Relaxed structures: Fm-3m Pt(111) on P21/c Pd7Se2(100)

8 cells of Pt(111) on 1 of Pd7Se2(100), with [10-1] along [010]; the film is strained by −1.9% and −3.6% in the plane and +3.9% along its normal. The learned potential PET-MAD placed the film on the substrate, for up to three pairs of terminations. DFT then relaxed up to 6 Å on each side of the interface, with the rest of the substrate held and the rest of the film rigid, and the same atoms of each slab alone.

The interface (Pd42Pt48Se12), relaxed in r2SCAN+rVV10:
102
Lattice="5.3641 0 0 0 9.4575 0 0 0 43.2" pbc="T T F"
Se 3.962 2.555 7.007
Se 4.097 7.275 7.003
Pd 2.525 0.628 7.318
Pd 0.163 5.342 7.311
Pd 1.851 3.119 8.202
Pd 0.836 7.839 8.202
Pd 5.34 1.052 8.429
Pd 2.709 5.78 8.424
Pd 4.52 3.672 9.114
Pd 3.527 8.398 9.106
Se 1.281 4.597 10.06
Se 1.401 9.323 10.058
Pd 3.18 1.563 10.192
Pd 4.865 6.296 10.194
Pd 0.58 2.255 11.193
Pd 2.103 6.987 11.192
Pd 3.207 4.181 11.548
Pd 4.839 8.909 11.547
Pd 2.249 0.121 12.471
Pd 0.433 4.85 12.471
Se 3.905 1.963 12.579
Se 4.141 6.692 12.579
Pd 1.84 2.704 13.7
Pd 0.842 7.433 13.7
Pd 0 0.716 14.102
Pd 2.682 5.444 14.102
Pd 4.522 3.455 14.505
Pd 3.524 8.184 14.505
Se 1.223 4.197 15.625
Se 1.459 8.925 15.625
Pd 3.115 1.31 15.733
Pd 4.931 6.039 15.733
Pd 0.531 1.958 16.707
Pd 2.151 6.687 16.707
Pd 3.213 3.844 17.054
Pd 4.833 8.573 17.054
Pd 0.46 4.453 18.049
Se 4.241 6.373 18.047
Pd 2.239 9.247 17.995
Se 3.819 1.68 18.137
Pd 0.882 7.102 19.304
Pd 1.848 2.398 19.431
Pd 5.328 0.416 19.558
Pd 2.838 5.135 19.553
Pd 3.606 7.795 19.946
Pd 4.484 3.028 20.147
Se 0.813 4.615 20.748
Se 1.758 8.983 20.946
Pd 3.367 1.082 21.872
Pd 4.462 5.775 21.916
Pd 0.645 1.673 22.032
Pd 1.92 6.619 22.014
Pd 2.553 3.697 22.082
Pd 5.1 8.418 22.122
Pt 3.963 2.764 24.199
Pt 2.56 0.401 24.335
Pt 2.581 5.148 24.346
Pt 5.26 5.138 24.348
Pt 3.853 7.484 24.265
Pt 5.239 0.43 24.36
Pt 1.268 2.797 24.355
Pt 1.185 7.529 24.396
Pt 0.512 1.618 26.719
Pt 3.202 1.62 26.709
Pt 1.858 3.977 26.725
Pt 4.533 3.968 26.693
Pt 0.509 6.33 26.75
Pt 3.189 6.341 26.718
Pt 1.861 8.717 26.734
Pt 4.536 8.693 26.698
Pt 2.507 0.443 29.093
Pt 5.19 0.441 29.08
Pt 1.166 2.804 29.085
Pt 3.85 2.806 29.076
Pt 2.508 5.168 29.093
Pt 5.188 5.169 29.095
Pt 1.165 7.536 29.092
Pt 3.847 7.536 29.078
Pt 0.349 1.711 31.465
Pt 3.031 1.711 31.465
Pt 1.69 4.075 31.465
Pt 4.372 4.075 31.465
Pt 0.349 6.44 31.465
Pt 3.031 6.44 31.465
Pt 1.69 8.804 31.465
Pt 4.372 8.804 31.465
Pt 1.691 0.931 33.808
Pt 4.373 0.931 33.808
Pt 0.35 3.295 33.808
Pt 3.032 3.295 33.808
Pt 1.691 5.66 33.808
Pt 4.373 5.66 33.808
Pt 0.35 8.024 33.808
Pt 3.032 8.024 33.808
Pt 0.35 0.147 36.195
Pt 3.032 0.147 36.195
Pt 1.691 2.512 36.195
Pt 4.373 2.512 36.195
Pt 0.35 4.876 36.195
Pt 3.032 4.876 36.195
Pt 1.691 7.24 36.195
Pt 4.373 7.24 36.195

The strained slab of Fm-3m Pt(111) alone (Pt48), relaxed in r2SCAN+rVV10:
48
Lattice="5.3641 0 0 0 9.4575 0 0 0 25.6" pbc="T T F"
Pt 1.667 2.362 6.901
Pt 4.349 2.362 6.901
Pt 0.326 4.727 6.901
Pt 3.008 4.727 6.901
Pt 1.667 7.091 6.901
Pt 4.349 7.091 6.901
Pt 0.326 9.455 6.901
Pt 3.008 9.455 6.901
Pt 0.326 2.011 9.28
Pt 3.008 2.011 9.28
Pt 1.667 4.376 9.28
Pt 4.349 4.376 9.28
Pt 0.326 6.74 9.28
Pt 3.008 6.74 9.28
Pt 1.667 9.104 9.28
Pt 4.348 9.105 9.28
Pt 1.666 1.895 11.639
Pt 4.348 1.895 11.639
Pt 0.325 4.26 11.639
Pt 3.007 4.26 11.639
Pt 1.666 6.624 11.639
Pt 4.348 6.624 11.639
Pt 0.325 8.989 11.639
Pt 3.007 8.989 11.639
Pt 0.325 1.717 14.017
Pt 3.007 1.717 14.017
Pt 1.667 4.082 14.017
Pt 4.349 4.082 14.017
Pt 0.325 6.446 14.017
Pt 3.007 6.446 14.017
Pt 1.667 8.811 14.017
Pt 4.349 8.811 14.017
Pt 1.668 0.937 16.36
Pt 4.35 0.937 16.36
Pt 0.327 3.302 16.36
Pt 3.009 3.302 16.36
Pt 1.668 5.666 16.36
Pt 4.35 5.666 16.36
Pt 0.327 8.03 16.36
Pt 3.009 8.03 16.36
Pt 0.326 0.154 18.747
Pt 3.009 0.154 18.747
Pt 1.667 2.518 18.747
Pt 4.349 2.518 18.747
Pt 0.326 4.883 18.747
Pt 3.009 4.883 18.747
Pt 1.667 7.247 18.747
Pt 4.349 7.247 18.747

The interface (Pd42Pt48Se12), relaxed in r2SCAN+rVV10:
102
Lattice="5.3641 0 0 0 9.4575 0 0 0 43.2" pbc="T T F"
Pd 3.382 4.112 6.87
Pd 4.662 8.841 6.877
Se 3.875 1.738 7.354
Se 4.167 6.464 7.351
Pd 2.077 0.107 7.568
Pd 0.602 4.836 7.564
Pd 1.878 2.635 8.697
Pd 0.803 7.362 8.699
Pd 5.337 0.693 9.168
Pd 2.706 5.422 9.163
Pd 4.533 3.337 9.405
Pd 3.51 8.064 9.406
Se 1.191 4.108 10.545
Se 1.489 8.836 10.546
Pd 3.129 1.241 10.711
Pd 4.913 5.97 10.711
Pd 0.564 1.916 11.691
Pd 2.117 6.646 11.691
Pd 3.213 3.844 11.983
Pd 4.833 8.573 11.983
Pd 0.433 4.492 12.956
Pd 2.249 9.221 12.956
Se 3.905 1.605 13.065
Se 4.141 6.334 13.065
Pd 1.84 2.347 14.185
Pd 0.842 7.075 14.185
Pd 0 0.358 14.587
Pd 2.682 5.087 14.587
Pd 4.522 3.098 14.99
Pd 3.524 7.826 14.99
Se 1.223 3.839 16.11
Se 1.459 8.568 16.11
Pd 3.115 0.952 16.218
Pd 4.931 5.681 16.218
Pd 0.531 1.6 17.192
Pd 2.151 6.329 17.192
Pd 3.204 3.505 17.517
Pd 4.839 8.233 17.514
Pd 0.355 4.136 18.474
Pd 2.323 8.866 18.475
Se 3.953 1.238 18.684
Se 4.086 5.964 18.689
Pd 1.872 2.101 19.577
Pd 0.803 6.832 19.573
Pd 0.154 0.011 20.122
Pd 2.514 4.74 20.125
Pd 4.494 2.806 20.545
Pd 3.542 7.533 20.549
Se 0.813 4.101 21.842
Se 1.852 8.829 21.841
Pd 1.236 1.726 22.144
Pd 1.422 6.456 22.143
Pd 3.92 0.631 22.218
Pd 4.104 5.358 22.223
Pt 1.318 3.893 24.321
Pt 1.336 8.622 24.319
Pt 2.662 1.534 24.474
Pt 5.322 1.529 24.475
Pt 3.99 3.893 24.466
Pt 2.697 6.258 24.476
Pt 5.357 6.264 24.475
Pt 4.028 8.622 24.464
Pt 1.329 1.479 26.847
Pt 2.651 3.837 26.814
Pt 5.347 3.84 26.833
Pt 1.323 6.208 26.847
Pt 0.001 8.566 26.812
Pt 2.669 8.569 26.831
Pt 4.013 1.472 26.857
Pt 4.003 6.201 26.858
Pt 2.666 1.44 29.224
Pt 5.349 1.443 29.226
Pt 1.327 3.808 29.194
Pt 4.007 3.803 29.224
Pt 2.666 6.171 29.226
Pt 5.349 6.169 29.224
Pt 1.323 8.537 29.194
Pt 4.008 8.532 29.224
Pt 1.326 1.275 31.605
Pt 4.008 1.275 31.605
Pt 2.667 3.639 31.605
Pt 5.349 3.639 31.605
Pt 1.326 6.004 31.605
Pt 4.008 6.004 31.605
Pt 2.667 8.368 31.605
Pt 5.349 8.368 31.605
Pt 2.668 0.495 33.948
Pt 5.35 0.495 33.948
Pt 1.327 2.859 33.948
Pt 4.009 2.859 33.948
Pt 2.668 5.224 33.948
Pt 5.35 5.224 33.948
Pt 1.327 7.588 33.948
Pt 4.009 7.588 33.948
Pt 2.668 2.076 36.335
Pt 5.35 2.076 36.335
Pt 1.327 4.44 36.335
Pt 4.009 4.44 36.335
Pt 2.668 6.805 36.335
Pt 5.35 6.805 36.335
Pt 1.327 9.169 36.335
Pt 4.009 9.169 36.335

The interface (Pd42Pt48Se12), relaxed in r2SCAN+rVV10:
102
Lattice="5.3641 0 0 0 9.4575 0 0 0 43.2" pbc="T T F"
Se 4.525 1.097 7.119
Se 3.509 5.824 7.112
Pd 0.804 2.803 7.569
Pd 3.451 3.35 7.606
Pd 1.868 7.532 7.56
Pd 4.589 8.079 7.612
Pd 2.539 0.649 8.355
Pd 0.136 5.383 8.356
Pd 0.022 0.748 9.44
Pd 2.651 5.476 9.436
Pd 1.995 2.767 9.914
Pd 0.685 7.496 9.914
Pd 4.645 3.411 10.148
Pd 3.4 8.135 10.15
Se 1.245 4.524 11.287
Se 1.435 9.256 11.285
Pd 3.434 1.181 11.392
Pd 4.61 5.909 11.39
Pd 0.531 1.958 12.351
Pd 2.151 6.687 12.351
Pd 3.213 3.844 12.698
Pd 4.833 8.573 12.698
Pd 0.433 4.492 13.672
Pd 2.249 9.221 13.672
Se 3.905 1.605 13.78
Se 4.141 6.334 13.78
Pd 1.84 2.347 14.9
Pd 0.842 7.075 14.9
Pd 0 0.358 15.303
Pd 2.682 5.087 15.303
Pd 4.522 3.098 15.705
Pd 3.524 7.826 15.705
Se 1.223 3.839 16.825
Se 1.459 8.568 16.825
Pd 3.115 0.952 16.933
Pd 4.931 5.681 16.933
Pd 0.508 1.586 17.84
Pd 2.174 6.319 17.842
Pd 3.207 3.51 18.193
Pd 4.838 8.23 18.191
Se 3.919 1.352 19.334
Pd 0.319 4.168 19.273
Se 4.12 6.075 19.343
Pd 2.364 8.896 19.275
Pd 1.744 2.052 20.264
Pd 0.933 6.784 20.266
Pd 2.706 4.671 20.784
Pd 5.324 9.4 20.774
Pd 4.51 2.568 21.424
Pd 3.522 7.297 21.43
Pd 2.908 0.453 22.087
Pd 5.124 5.18 22.085
Se 1.349 3.335 22.35
Se 1.313 8.071 22.351
Pt 2.695 2.356 24.209
Pt 5.313 7.085 24.202
Pt 5.327 2.346 24.292
Pt 2.681 7.075 24.293
Pt 1.329 0.037 24.422
Pt 3.971 4.704 24.391
Pt 1.315 4.766 24.421
Pt 4.038 9.431 24.399
Pt 3.987 1.65 26.65
Pt 4.01 6.379 26.648
Pt 1.312 1.64 26.708
Pt 2.654 3.999 26.719
Pt 5.335 3.996 26.748
Pt 1.321 6.369 26.706
Pt 5.345 8.726 26.723
Pt 2.663 8.724 26.751
Pt 2.652 0.838 29.049
Pt 3.993 3.191 29.046
Pt 5.335 5.567 29.048
Pt 3.995 7.919 29.048
Pt 5.33 0.836 29.056
Pt 1.312 3.202 29.067
Pt 2.657 5.564 29.055
Pt 1.312 7.93 29.067
Pt 1.31 0.023 31.395
Pt 3.992 0.023 31.395
Pt 2.651 2.387 31.395
Pt 5.333 2.387 31.395
Pt 1.31 4.752 31.395
Pt 3.992 4.752 31.395
Pt 2.651 7.116 31.395
Pt 5.333 7.116 31.395
Pt 1.312 1.607 33.738
Pt 3.994 1.607 33.738
Pt 2.652 3.972 33.738
Pt 5.335 3.972 33.738
Pt 1.312 6.336 33.738
Pt 3.994 6.336 33.738
Pt 2.652 8.7 33.738
Pt 5.335 8.7 33.738
Pt 2.652 0.824 36.126
Pt 5.334 0.824 36.126
Pt 1.311 3.188 36.126
Pt 3.993 3.188 36.126
Pt 2.652 5.553 36.126
Pt 5.334 5.553 36.126
Pt 1.311 7.917 36.126
Pt 3.993 7.917 36.126
